Relaxed point defects in Al2Tl2MoW3O16 (P3m1)

Each is one defect in a periodic cell, named by the atoms that it adds and removes. Nearby atoms may have rearranged, and its site needn't be the most stable one. Unless it was free, the lattice is the bulk crystal's, which may come from another functional.

F in place of one O atom (Al6FMo3O47Tl6W9, charge +1), loosely relaxed in r2SCAN+rVV10:
72
Lattice="8.3453 4.8182 0 0 9.6363 0 0 0 14.4093" pbc="T T T"
Al 2.782 4.817 0.028
Al 0 9.634 0.027
Al 5.561 9.636 0.029
O 1.454 4.056 1.118
O 4.104 4.06 1.117
O 2.781 6.344 1.109
O 8.337 6.343 1.12
O 1.316 8.866 1.116
O 4.233 8.877 1.108
O 6.88 8.874 1.128
O 5.55 11.163 1.111
O 7.021 13.685 1.105
Mo 5.562 3.211 1.674
Mo 2.779 8.028 1.674
Mo 8.342 8.029 1.683
O 5.563 3.211 3.395
O 2.778 8.028 3.395
O 8.343 8.026 3.405
Tl 2.775 4.816 3.546
Tl 5.556 9.64 3.548
Tl 8.343 14.452 3.547
O 2.762 1.624 3.768
O 0.004 6.394 3.768
O 5.591 6.439 3.765
W 2.766 1.615 5.514
W 0.001 6.403 5.514
W 5.581 6.433 5.511
O 1.305 0.766 6.1
O 2.767 3.303 6.105
O 1.463 5.556 6.099
O 4.112 5.584 6.08
O 7.046 5.588 6.095
O 0.004 8.101 6.08
O 5.584 8.123 6.1
O 4.237 10.402 6.076
O 6.882 10.378 6.102
Al 2.812 4.835 7.153
Al 0.001 9.604 7.152
Al 5.537 9.651 7.153
O 0.001 1.574 8.298
O 1.418 4.029 8.307
O 4.075 4.046 8.291
O 7.026 4.09 8.288
O 2.751 6.324 8.289
O 1.315 8.904 8.292
O 4.271 8.86 8.29
O 6.927 8.85 8.302
O 5.585 11.142 8.291
W 5.563 3.212 8.832
W 2.781 8.029 8.833
W 8.344 8.029 8.907
O 5.561 3.214 10.584
O 2.778 8.028 10.584
F 8.331 8.025 10.776
Tl 2.996 4.94 10.873
Tl 0.002 9.393 10.874
Tl 5.364 9.751 10.869
O 2.77 1.614 11.005
O 5.574 6.433 11.006
O 8.343 11.226 11.005
W 2.766 1.614 12.761
W 0.001 6.401 12.762
W 5.583 6.434 12.763
O 1.305 0.756 13.32
O 2.781 3.309 13.318
O 1.477 5.562 13.31
O 4.107 5.579 13.311
O 7.047 5.574 13.309
O 0.006 8.108 13.308
O 5.576 8.129 13.318
O 4.244 10.397 13.304
O 6.874 10.382 13.322

F in place of one O atom (Al6FMo3O47Tl6W9, charge -1), loosely relaxed in r2SCAN+rVV10:
72
Lattice="8.3453 4.8182 0 0 9.6363 0 0 0 14.4093" pbc="T T T"
Al 2.661 4.867 0.06
Al 8.238 4.892 0.062
F 7.013 8.783 0.485
O 4.045 3.971 1.044
O 1.353 8.945 1.048
O 2.839 6.417 1.085
O 4.352 8.842 1.081
O 5.653 11.071 1.082
O 6.973 13.611 1.082
O 1.322 4.344 1.22
O 8.034 6.311 1.224
Mo 2.818 8.099 1.63
Mo 5.516 12.773 1.628
Mo 0.122 3.139 1.877
O 2.783 8.081 3.345
Tl 6.02 9.372 3.335
O 5.513 12.81 3.343
Tl 0.078 0.059 3.539
O 0.586 2.875 3.535
Tl 2.768 4.721 3.535
O 0.04 6.383 3.807
O 5.626 6.413 3.807
O 2.938 11.148 3.792
W 2.855 11.201 5.528
W 0.05 6.402 5.554
W 5.611 6.395 5.554
O 2.852 3.271 6.098
O 7.082 5.545 6.11
O 1.523 5.551 6.106
O 4.147 5.554 6.138
O 0.047 8.09 6.141
O 5.635 8.083 6.13
O 1.375 10.356 6.103
O 4.297 10.368 6.149
O 6.946 10.355 6.131
Al 2.823 4.782 7.2
Al 0.054 9.622 7.205
Al 5.605 9.614 7.191
O 0.022 1.51 8.315
O 1.488 4.045 8.31
O 2.792 6.312 8.324
O 4.275 8.848 8.297
O 6.895 8.87 8.33
O 5.602 11.151 8.293
O 7.06 13.7 8.329
O 4.11 4.04 8.35
O 1.341 8.88 8.352
W 0.018 3.205 8.884
W 2.812 8.011 8.885
W 5.596 12.835 8.885
O 0.006 3.216 10.635
O 2.862 8.03 10.636
O 5.598 12.773 10.635
Tl 2.701 4.847 10.824
Tl 8.28 4.874 10.825
Tl 5.437 9.715 10.795
O 5.498 6.259 10.946
O 0.105 6.559 10.946
O 2.674 1.661 11.031
W 5.437 6.429 12.692
W 8.275 11.345 12.692
W 2.641 1.683 12.784
O 5.356 8.184 13.078
O 6.722 10.526 13.079
O 1.158 0.862 13.337
O 2.596 3.38 13.331
O 3.976 5.586 13.285
O 8.26 13.031 13.285
O 6.889 5.645 13.358
O 1.345 5.676 13.357
O 4.108 10.483 13.37
Al 5.539 9.645 14.266

F in place of one O atom (Al6FMo3O47Tl6W9, atomic moments summing to 0.8 μB), loosely relaxed in r2SCAN+rVV10:
72
Lattice="8.3453 4.8182 0 0 9.6363 0 0 0 14.4093" pbc="T T T"
Al 2.723 4.847 0.014
Al 8.289 4.851 0.038
F 6.851 8.829 0.908
O 4.023 4.003 1.109
O 6.947 4.049 1.085
O 1.338 4.262 1.136
O 2.826 6.397 1.075
O 1.274 8.879 1.136
O 4.224 8.932 1.08
O 5.582 11.132 1.092
O 8.173 6.332 1.183
Mo 5.51 3.187 1.648
Mo 2.774 8.068 1.65
Mo 0.113 3.159 1.85
O 2.813 8.032 3.373
O 5.536 12.82 3.372
O 0.532 2.965 3.512
Tl 2.784 4.866 3.576
Tl 5.457 9.695 3.588
Tl 8.299 14.426 3.578
O 0.004 6.373 3.787
O 5.659 6.438 3.79
O 2.967 11.099 3.791
W 5.583 6.439 5.539
W 2.803 11.228 5.529
W 8.341 11.233 5.537
O 2.793 3.313 6.025
O 1.466 5.579 6.114
O 4.1 5.591 6.068
O 7.036 5.598 6.146
O 5.555 8.14 6.089
O 1.316 10.393 6.072
O 6.867 10.402 6.112
O 8.337 12.94 6.075
O 4.239 10.415 6.199
Al 2.804 4.801 7.174
Al 0.025 9.625 7.201
Al 5.581 9.626 7.234
O 4.129 4.022 8.247
O 0.044 1.484 8.338
O 1.506 4.026 8.288
O 2.814 6.302 8.309
O 1.35 8.849 8.275
O 4.288 8.842 8.344
O 6.915 8.841 8.28
O 7.066 13.673 8.321
O 5.609 11.123 8.363
W 0.036 3.192 8.87
W 2.803 7.999 8.875
W 5.586 12.837 8.875
O 0.001 3.244 10.619
O 5.532 3.24 10.624
O 2.768 8.001 10.624
Tl 2.788 4.823 10.808
Tl 8.343 4.816 10.809
Tl 5.593 9.615 10.798
O 2.65 1.638 10.996
O 5.538 6.401 10.985
O 8.329 11.31 10.983
W 2.706 1.645 12.745
W 5.521 6.429 12.735
W 8.317 11.287 12.733
O 2.667 3.333 13.326
O 4.082 5.535 13.31
O 7.008 5.631 13.316
O 1.461 5.656 13.291
O 5.459 8.142 13.259
O 6.854 10.399 13.269
O 4.219 10.472 13.261
O 8.289 12.975 13.321
O 1.283 0.772 13.376
Al 5.502 9.67 14.329

F in place of one O atom (Al6FMo3O47Tl6W9, charge +1), loosely relaxed in HSE06:
72
Lattice="8.3453 4.8182 0 0 9.6363 0 0 0 14.4093" pbc="T T T"
O 0.021 1.551 1.113
O 1.446 4.024 1.108
O 4.12 4.065 1.074
O 2.791 6.346 1.089
O 1.317 8.849 1.081
O 4.213 8.9 1.062
O 5.524 11.168 1.066
O 7.024 13.679 1.093
F 6.841 8.894 1.258
Mo 5.561 3.211 1.614
Mo 2.779 8.028 1.614
Mo 0.088 3.161 1.716
O 2.789 8.038 3.316
O 5.549 12.837 3.316
O 0.215 3.091 3.384
Tl 2.915 4.901 3.64
Tl 8.339 14.3 3.641
Tl 5.331 9.773 3.671
O 5.568 6.432 3.803
O 2.841 11.202 3.819
O 8.336 11.238 3.802
W 5.567 6.439 5.547
W 8.333 11.233 5.547
W 2.766 1.614 5.562
O 1.294 0.763 6.09
O 2.771 3.316 6.083
O 1.457 5.575 6.096
O 4.1 5.591 6.096
O 7.027 5.586 6.1
O 5.556 8.133 6.098
O 6.861 10.396 6.098
O 8.337 12.927 6.099
O 4.22 10.412 6.152
Al 2.777 4.824 7.205
Al 8.338 4.819 7.21
Al 5.564 9.636 7.226
O -0.001 1.515 8.313
O 1.469 4.057 8.306
O 4.096 4.054 8.294
O 7.022 4.058 8.302
O 2.777 6.343 8.299
O 1.318 8.879 8.299
O 4.255 8.87 8.326
O 6.89 8.871 8.302
O 5.57 11.152 8.327
W 0.008 3.208 8.868
W 5.559 3.214 8.866
W 2.778 8.032 8.867
O 5.553 3.236 10.607
O 2.761 8.021 10.607
O 8.336 8.041 10.608
Tl 2.77 4.848 10.761
Tl 8.31 4.809 10.762
Tl 5.622 9.6 10.752
O 2.656 1.671 10.969
O 5.631 6.5 11.039
O 8.307 11.151 11.038
W 2.726 1.635 12.701
W 5.595 6.451 12.775
W 8.334 11.2 12.774
O 4.218 10.412 13.178
O 1.304 0.764 13.321
O 2.768 3.304 13.315
O 1.467 5.571 13.342
O 4.112 5.6 13.273
O 7.034 5.577 13.349
O 8.334 12.909 13.277
O 5.617 8.117 13.415
O 6.904 10.349 13.417
Al 5.43 9.711 14.324
Al 2.831 4.84 14.37
Al 0.004 9.577 14.374

F in place of one O atom (Al6FMo3O47Tl6W9, atomic moments summing to 0.9 μB), loosely relaxed in HSE06:
72
Lattice="8.3453 4.8182 0 0 9.6363 0 0 0 14.4093" pbc="T T T"
Al 2.725 4.846 0.013
Al 8.29 4.849 0.039
F 6.85 8.834 0.927
O 4.032 4.001 1.105
O 6.938 4.046 1.077
O 1.336 4.254 1.124
O 2.821 6.407 1.066
O 1.282 8.872 1.133
O 4.212 8.928 1.081
O 5.574 11.145 1.094
O 8.18 6.34 1.171
Mo 5.51 3.192 1.631
Mo 2.771 8.066 1.633
Mo 0.119 3.156 1.819
O 2.812 8.029 3.335
O 5.539 12.823 3.334
O 0.52 2.968 3.465
Tl 2.789 4.866 3.571
Tl 5.452 9.697 3.593
Tl 8.3 14.424 3.573
O 5.653 6.444 3.808
O 2.958 11.105 3.81
O 8.34 11.188 3.807
W 5.586 6.439 5.549
W 2.802 11.228 5.54
W 8.342 11.232 5.549
O 2.793 3.308 6.032
O 1.464 5.582 6.115
O 4.107 5.592 6.073
O 7.033 5.597 6.148
O 5.557 8.134 6.093
O 1.321 10.393 6.079
O 6.872 10.402 6.114
O 8.34 12.933 6.082
O 4.235 10.416 6.204
Al 2.805 4.801 7.175
Al 0.025 9.624 7.203
Al 5.582 9.625 7.234
O 4.133 4.021 8.246
O 0.041 1.49 8.334
O 1.501 4.026 8.284
O 2.814 6.309 8.303
O 1.353 8.847 8.276
O 4.284 8.84 8.338
O 6.919 8.84 8.279
O 7.061 13.671 8.316
O 5.609 11.128 8.356
W 0.036 3.193 8.861
W 2.804 8 8.867
W 5.585 12.836 8.867
O 0.008 3.241 10.6
O 5.534 3.24 10.606
O 2.771 8.004 10.606
Tl 2.785 4.824 10.808
Tl 8.343 4.816 10.811
Tl 5.591 9.618 10.804
O 2.652 1.639 11.02
O 5.534 6.406 11.009
O 8.323 11.307 11.008
W 8.316 11.282 12.748
W 2.708 1.643 12.759
W 5.524 6.432 12.75
O 2.675 3.327 13.328
O 4.09 5.54 13.314
O 7.006 5.629 13.316
O 1.459 5.654 13.288
O 5.465 8.138 13.277
O 6.859 10.401 13.287
O 4.214 10.473 13.271
O 8.292 12.966 13.327
O 1.291 0.771 13.38
Al 5.499 9.673 14.34

F in place of one O atom (Al6FMo3O47Tl6W9, charge -1), loosely relaxed in HSE06:
72
Lattice="8.3453 4.8182 0 0 9.6363 0 0 0 14.4093" pbc="T T T"
Al 2.662 4.866 0.064
Al 8.239 4.892 0.067
F 7.006 8.788 0.503
O 4.054 3.968 1.048
O 2.837 6.427 1.081
O 4.337 8.843 1.08
O 1.36 8.936 1.051
O 5.643 11.085 1.082
O 6.964 13.606 1.077
O 1.32 4.34 1.212
O 8.037 6.315 1.218
Mo 2.817 8.097 1.613
Mo 5.517 12.776 1.612
Mo 0.133 3.134 1.854
O 2.786 8.077 3.309
Tl 6.011 9.378 3.345
O 5.518 12.813 3.307
Tl 0.07 0.061 3.529
O 0.585 2.878 3.497
Tl 2.762 4.727 3.526
O 0.034 6.391 3.827
O 5.615 6.411 3.828
O 2.941 11.145 3.81
W 2.854 11.201 5.536
W 0.05 6.4 5.566
W 5.613 6.395 5.567
O 2.855 3.264 6.1
O 7.08 5.545 6.108
O 1.521 5.552 6.103
O 4.152 5.555 6.14
O 0.049 8.084 6.142
O 5.635 8.078 6.135
O 1.382 10.355 6.106
O 4.297 10.368 6.147
O 6.95 10.357 6.136
Al 2.823 4.781 7.197
Al 0.054 9.622 7.201
Al 5.604 9.614 7.193
O 0.02 1.514 8.307
O 1.482 4.044 8.3
O 4.115 4.038 8.343
O 2.79 6.318 8.314
O 4.268 8.847 8.292
O 1.344 8.874 8.346
O 6.897 8.868 8.33
O 5.599 11.156 8.29
O 7.053 13.698 8.318
W 0.02 3.203 8.871
W 2.811 8.01 8.874
W 5.595 12.836 8.874
O 0.012 3.213 10.613
O 2.861 8.028 10.614
O 5.601 12.78 10.614
Tl 2.706 4.844 10.829
Tl 8.286 4.87 10.83
Tl 5.44 9.714 10.802
O 5.497 6.273 10.973
O 0.092 6.552 10.972
O 2.674 1.661 11.051
W 5.438 6.431 12.71
W 8.275 11.343 12.71
W 2.643 1.682 12.795
O 5.358 8.18 13.094
O 6.727 10.528 13.098
O 1.167 0.861 13.345
O 2.603 3.374 13.337
O 3.984 5.588 13.297
O 8.264 13.025 13.294
O 6.89 5.643 13.356
O 1.346 5.676 13.355
O 4.104 10.485 13.377
Al 5.534 9.648 14.276
